Relaxed structures from a DFT study of SiH3(NMe2) adsorbed on bare rutile SnO2(110)

They can include metastable forms and reference structures, such as a clean host or a free molecule. Learned potentials proposed many of the starting structures, and made any amorphous part.

A slab (C2H9NO96SiSn48), relaxed in r2SCAN+rVV10 with the first 72 atoms held:
157
Lattice="11.7086 0 0 4.0184 10.9974 0 0 0 34" pbc="T T F"
O 7.163 0.916 5
O 9.784 2.749 5
O 12.405 4.582 5
O 3.318 6.415 5
O 5.939 8.248 5
O 8.56 10.081 5
Sn 5.852 0 6.164
Sn 8.473 1.833 6.164
Sn 11.095 3.666 6.164
Sn 13.716 5.498 6.164
Sn 4.628 7.331 6.164
Sn 7.25 9.164 6.164
O 9.682 0.104 6.285
O 4.644 1.728 6.286
O 12.303 1.937 6.285
O 7.265 3.561 6.286
O 3.216 3.77 6.285
O 9.886 5.394 6.286
O 5.837 5.603 6.285
O 12.507 7.226 6.286
O 8.458 7.436 6.285
O 3.42 9.059 6.286
O 11.079 9.269 6.285
O 6.041 10.892 6.286
Sn 11.706 0 6.57
Sn 2.619 1.833 6.57
Sn 5.24 3.666 6.57
Sn 7.861 5.498 6.57
Sn 10.482 7.331 6.57
Sn 13.104 9.164 6.57
O 7.163 0.916 7.616
O 9.784 2.749 7.616
O 12.405 4.582 7.616
O 3.318 6.415 7.616
O 5.939 8.248 7.616
O 8.56 10.08 7.616
O 11.706 0 8.556
O 2.619 1.833 8.556
O 5.24 3.666 8.556
O 7.861 5.499 8.556
O 10.482 7.332 8.556
O 13.103 9.165 8.556
Sn 7.163 0.916 9.634
Sn 9.784 2.749 9.634
Sn 12.405 4.582 9.634
Sn 3.317 6.415 9.634
Sn 5.939 8.248 9.634
Sn 8.56 10.081 9.634
O 9.226 0.756 9.745
O 5.099 1.077 9.744
O 11.848 2.589 9.745
O 7.72 2.91 9.744
O 2.76 4.421 9.745
O 10.341 4.743 9.744
O 5.381 6.254 9.745
O 12.962 6.576 9.744
O 8.002 8.087 9.745
O 3.875 8.409 9.744
O 10.623 9.92 9.745
O 6.496 10.242 9.744
Sn 1.308 0.916 9.898
Sn 3.929 2.749 9.898
Sn 6.551 4.582 9.898
Sn 9.172 6.415 9.898
Sn 11.793 8.248 9.898
Sn 14.414 10.081 9.898
O 11.706 0 11.166
O 2.619 1.833 11.166
O 5.24 3.666 11.166
O 7.861 5.498 11.166
O 10.482 7.331 11.166
O 13.104 9.164 11.166
O 7.159 0.921 11.746
O 9.756 2.739 11.724
O 12.412 4.579 11.714
O 3.32 6.411 11.72
O 5.94 8.241 11.714
O 8.579 10.103 11.724
Sn 5.871 0.013 13.048
Sn 8.454 1.82 13.049
Sn 11.089 3.661 12.962
Sn 13.714 5.498 12.986
Sn 4.629 7.333 12.986
Sn 7.255 9.168 12.962
O 12.261 1.991 13.126
O 9.929 5.34 13.128
O 12.547 7.167 13.135
O 8.422 7.494 13.126
O 3.462 9.001 13.135
O 6.076 10.834 13.128
Sn 11.706 -0.001 13.244
O 9.645 0.153 13.157
O 4.68 1.685 13.178
Sn 2.612 1.828 13.231
O 7.293 3.512 13.179
O 3.178 3.827 13.156
Sn 7.867 5.503 13.231
O 5.796 5.657 13.156
Sn 10.483 7.332 13.244
Sn 13.105 9.161 13.245
O 11.045 9.32 13.157
Sn 5.238 3.669 13.256
O 9.803 2.769 14.311
O 12.408 4.577 14.328
O 3.32 6.412 14.329
O 5.943 8.243 14.328
O 8.534 10.07 14.311
O 7.161 0.918 14.429
O 2.567 1.834 15.246
O 7.877 5.548 15.245
O 5.207 3.712 15.313
O 10.493 7.309 15.263
O 13.137 9.116 15.262
O 4.033 10.979 15.263
Sn 9.788 2.767 16.285
Sn 12.411 4.581 16.313
Sn 3.312 6.423 16.308
Sn 5.938 8.242 16.313
Sn 8.542 10.083 16.285
O 9.233 0.833 16.512
Sn 7.169 0.906 16.526
O 5.081 1.025 16.507
O 7.775 2.909 16.507
O 10.548 9.94 16.511
O 11.807 2.649 16.604
Sn 3.876 2.704 16.634
O 2.744 4.476 16.637
Sn 6.611 4.616 16.634
O 10.387 4.703 16.61
O 5.335 6.288 16.637
O 13.005 6.518 16.619
O 7.959 8.146 16.604
O 3.914 8.349 16.619
O 6.518 10.185 16.61
Sn 1.274 0.902 16.726
Sn 9.197 6.442 16.726
Sn 11.786 8.259 16.687
Sn 14.405 10.091 16.687
O 2.586 1.856 17.868
O 5.31 3.565 17.889
O 7.85 5.537 17.867
O 10.502 7.353 17.895
O 13.052 9.238 17.867
O 15.698 10.986 17.896
N 7.05 1.075 18.775
H 8.879 2.13 19.011
H 9.447 10.719 19.01
H 4.71 1.77 19.121
H 7.205 3.51 19.118
H 9.014 0.351 19.174
Si 5.982 2.606 19.211
H 11.069 9.979 19.174
C 8.4 1.225 19.383
C 10.461 10.857 19.382
H 6.373 0.004 20.464
H 8.288 1.339 20.464
H 5.88 2.754 20.712

A slab (C2H9NO96SiSn48), relaxed in r2SCAN+rVV10 with the first 72 atoms held:
157
Lattice="11.7086 0 0 4.0184 10.9974 0 0 0 34" pbc="T T F"
O 7.163 0.916 5
O 9.784 2.749 5
O 12.405 4.582 5
O 3.318 6.415 5
O 5.939 8.248 5
O 8.56 10.081 5
Sn 5.852 0 6.164
Sn 8.473 1.833 6.164
Sn 11.095 3.666 6.164
Sn 13.716 5.498 6.164
Sn 4.628 7.331 6.164
Sn 7.25 9.164 6.164
O 9.682 0.104 6.285
O 4.644 1.728 6.286
O 12.303 1.937 6.285
O 7.265 3.561 6.286
O 3.216 3.77 6.285
O 9.886 5.394 6.286
O 5.837 5.603 6.285
O 12.507 7.226 6.286
O 8.458 7.436 6.285
O 3.42 9.059 6.286
O 11.079 9.269 6.285
O 6.041 10.892 6.286
Sn 11.706 0 6.57
Sn 2.619 1.833 6.57
Sn 5.24 3.666 6.57
Sn 7.861 5.498 6.57
Sn 10.482 7.331 6.57
Sn 13.104 9.164 6.57
O 7.163 0.916 7.616
O 9.784 2.749 7.616
O 12.405 4.582 7.616
O 3.318 6.415 7.616
O 5.939 8.248 7.616
O 8.56 10.08 7.616
O 11.706 0 8.556
O 2.619 1.833 8.556
O 5.24 3.666 8.556
O 7.861 5.499 8.556
O 10.482 7.332 8.556
O 13.103 9.165 8.556
Sn 7.163 0.916 9.634
Sn 9.784 2.749 9.634
Sn 12.405 4.582 9.634
Sn 3.317 6.415 9.634
Sn 5.939 8.248 9.634
Sn 8.56 10.081 9.634
O 9.226 0.756 9.745
O 5.099 1.077 9.744
O 11.848 2.589 9.745
O 7.72 2.91 9.744
O 2.76 4.421 9.745
O 10.341 4.743 9.744
O 5.381 6.254 9.745
O 12.962 6.576 9.744
O 8.002 8.087 9.745
O 3.875 8.409 9.744
O 10.623 9.92 9.745
O 6.496 10.242 9.744
Sn 1.308 0.916 9.898
Sn 3.929 2.749 9.898
Sn 6.551 4.582 9.898
Sn 9.172 6.415 9.898
Sn 11.793 8.248 9.898
Sn 14.414 10.081 9.898
O 11.706 0 11.166
O 2.619 1.833 11.166
O 5.24 3.666 11.166
O 7.861 5.498 11.166
O 10.482 7.331 11.166
O 13.104 9.164 11.166
O 7.175 0.921 11.718
O 9.789 2.749 11.732
O 12.397 4.572 11.723
O 3.317 6.411 11.714
O 5.941 8.246 11.716
O 8.56 10.078 11.714
Sn 5.855 0 12.97
Sn 8.482 1.837 13.009
Sn 11.09 3.661 13.019
Sn 13.712 5.495 12.98
Sn 4.628 7.33 12.978
Sn 7.25 9.164 12.984
O 4.683 1.671 13.13
O 7.304 3.506 13.142
O 3.177 3.825 13.143
O 9.924 5.34 13.148
O 5.797 5.659 13.141
O 12.546 7.17 13.135
O 8.419 7.493 13.143
O 3.46 9.002 13.133
O 11.04 9.324 13.141
O 6.081 10.835 13.135
O 9.645 0.157 13.153
Sn 2.621 1.831 13.246
O 12.266 1.989 13.157
Sn 5.241 3.664 13.244
Sn 7.862 5.497 13.247
Sn 10.484 7.331 13.248
Sn 4.017 10.994 13.249
Sn 13.105 9.162 13.25
O 7.147 0.91 14.314
O 12.41 4.597 14.332
O 3.318 6.425 14.317
O 5.938 8.251 14.326
O 8.559 10.084 14.323
O 9.779 2.752 14.372
O 2.642 1.809 15.264
O 5.242 3.66 15.261
O 7.856 5.506 15.265
O 10.485 7.339 15.27
O 13.113 9.14 15.27
O 4.034 10.966 15.268
Sn 7.152 0.905 16.292
Sn 12.417 4.588 16.321
Sn 3.328 6.423 16.296
Sn 5.944 8.247 16.307
Sn 8.556 10.077 16.304
Sn 9.782 2.738 16.392
O 9.162 0.773 16.538
O 11.837 2.647 16.545
O 5.13 1.013 16.613
O 7.725 2.836 16.57
O 2.749 4.483 16.555
O 10.397 4.699 16.595
O 5.351 6.31 16.592
O 13.021 6.528 16.612
O 7.968 8.139 16.602
O 3.924 8.358 16.624
O 10.577 9.963 16.6
O 6.533 10.184 16.624
Sn 1.304 0.922 16.692
Sn 3.936 2.752 16.703
Sn 6.552 4.572 16.703
Sn 9.18 6.406 16.698
Sn 11.798 8.243 16.718
Sn 14.408 10.083 16.715
O 11.677 0.054 17.884
O 2.607 1.852 17.879
O 5.234 3.673 17.885
O 7.87 5.484 17.875
O 10.494 7.307 17.891
O 13.103 9.163 17.895
H 9.756 2.647 18.384
H 12.908 4.349 18.63
H 11.575 5.449 19.193
C 12.281 4.672 19.499
H 1.498 2.165 19.718
Si 9.98 3.253 19.807
H 9.209 4.503 19.781
N 11.629 3.53 20.078
H 13.008 5.113 20.19
C 12.54 2.481 20.529
H 9.481 2.166 20.672
H 11.974 1.619 20.878
H 1.443 2.86 21.354

A slab (C2H9NO96SiSn48), relaxed in r2SCAN+rVV10 with the first 72 atoms held:
157
Lattice="11.7086 0 0 4.0184 10.9974 0 0 0 34" pbc="T T F"
O 7.163 0.916 5
O 9.784 2.749 5
O 12.405 4.582 5
O 3.318 6.415 5
O 5.939 8.248 5
O 8.56 10.081 5
Sn 5.852 0 6.164
Sn 8.473 1.833 6.164
Sn 11.095 3.666 6.164
Sn 13.716 5.498 6.164
Sn 4.628 7.331 6.164
Sn 7.25 9.164 6.164
O 9.682 0.104 6.285
O 4.644 1.728 6.286
O 12.303 1.937 6.285
O 7.265 3.561 6.286
O 3.216 3.77 6.285
O 9.886 5.394 6.286
O 5.837 5.603 6.285
O 12.507 7.226 6.286
O 8.458 7.436 6.285
O 3.42 9.059 6.286
O 11.079 9.269 6.285
O 6.041 10.892 6.286
Sn 11.706 0 6.57
Sn 2.619 1.833 6.57
Sn 5.24 3.666 6.57
Sn 7.861 5.498 6.57
Sn 10.482 7.331 6.57
Sn 13.104 9.164 6.57
O 7.163 0.916 7.616
O 9.784 2.749 7.616
O 12.405 4.582 7.616
O 3.318 6.415 7.616
O 5.939 8.248 7.616
O 8.56 10.08 7.616
O 11.706 0 8.556
O 2.619 1.833 8.556
O 5.24 3.666 8.556
O 7.861 5.499 8.556
O 10.482 7.332 8.556
O 13.103 9.165 8.556
Sn 7.163 0.916 9.634
Sn 9.784 2.749 9.634
Sn 12.405 4.582 9.634
Sn 3.317 6.415 9.634
Sn 5.939 8.248 9.634
Sn 8.56 10.081 9.634
O 9.226 0.756 9.745
O 5.099 1.077 9.744
O 11.848 2.589 9.745
O 7.72 2.91 9.744
O 2.76 4.421 9.745
O 10.341 4.743 9.744
O 5.381 6.254 9.745
O 12.962 6.576 9.744
O 8.002 8.087 9.745
O 3.875 8.409 9.744
O 10.623 9.92 9.745
O 6.496 10.242 9.744
Sn 1.308 0.916 9.898
Sn 3.929 2.749 9.898
Sn 6.551 4.582 9.898
Sn 9.172 6.415 9.898
Sn 11.793 8.248 9.898
Sn 14.414 10.081 9.898
O 11.706 0 11.166
O 2.619 1.833 11.166
O 5.24 3.666 11.166
O 7.861 5.498 11.166
O 10.482 7.331 11.166
O 13.104 9.164 11.166
O 7.149 0.938 11.731
O 9.768 2.77 11.732
O 12.4 4.587 11.731
O 3.33 6.401 11.731
O 5.95 8.231 11.732
O 8.558 10.081 11.732
Sn 8.473 1.834 12.996
Sn 11.094 3.667 13.001
Sn 13.715 5.499 12.996
Sn 4.627 7.334 12.996
Sn 7.248 9.168 13
Sn 9.868 10.996 12.997
O 9.641 0.163 13.163
O 4.675 1.673 13.184
Sn 2.605 1.826 13.237
O 12.255 1.991 13.157
O 7.296 3.518 13.231
Sn 5.227 3.659 13.224
O 3.173 3.82 13.173
O 9.922 5.346 13.194
Sn 7.868 5.508 13.224
O 5.805 5.65 13.221
O 12.553 7.175 13.162
Sn 10.495 7.343 13.231
O 8.424 7.491 13.184
O 3.459 9.004 13.17
O 11.046 9.332 13.152
O 6.073 10.833 13.162
Sn 11.701 -0.001 13.26
Sn 13.107 9.169 13.26
O 7.159 0.92 14.348
O 9.778 2.75 14.354
O 12.41 4.578 14.353
O 3.328 6.405 14.351
O 5.945 8.239 14.35
O 8.562 10.078 14.363
O 11.695 0 15.301
O 2.574 1.807 15.271
O 5.181 3.643 15.295
O 7.89 5.546 15.316
O 10.52 7.381 15.262
O 13.104 9.179 15.301
Sn 7.171 0.894 16.327
Sn 9.791 2.745 16.34
Sn 12.411 4.581 16.34
Sn 3.318 6.414 16.336
Sn 5.929 8.267 16.333
Sn 8.561 10.076 16.355
Sn 6.535 4.585 16.507
O 7.718 2.892 16.629
O 10.351 4.712 16.595
Sn 9.253 6.478 16.62
O 13.003 6.514 16.644
O 6.541 10.189 16.647
O 9.177 0.831 16.68
O 5.145 1.052 16.668
Sn 3.851 2.687 16.653
O 11.808 2.655 16.67
O 2.755 4.46 16.651
O 5.387 6.281 16.654
O 7.955 8.098 16.681
O 3.918 8.337 16.655
O 10.579 9.966 16.662
Sn 1.28 0.9 16.762
Sn 11.823 8.261 16.762
Sn 14.413 10.08 16.753
O 2.623 1.822 17.921
O 5.233 3.74 17.889
O 10.486 7.302 17.911
O 13.111 9.175 17.944
O 15.715 10.985 17.942
O 7.894 5.365 17.974
H 5.765 3.442 18.668
H 9.42 3.474 18.895
Si 8.395 4.488 19.287
H 7.958 1.679 19.529
N 7.079 3.556 19.934
H 6.323 1.609 20.215
C 7.281 2.14 20.25
H 8.95 5.438 20.272
H 6.061 5.272 20.618
H 5.219 3.75 20.914
C 6.203 4.228 20.902
H 7.707 1.996 21.25
H 6.615 4.193 21.917
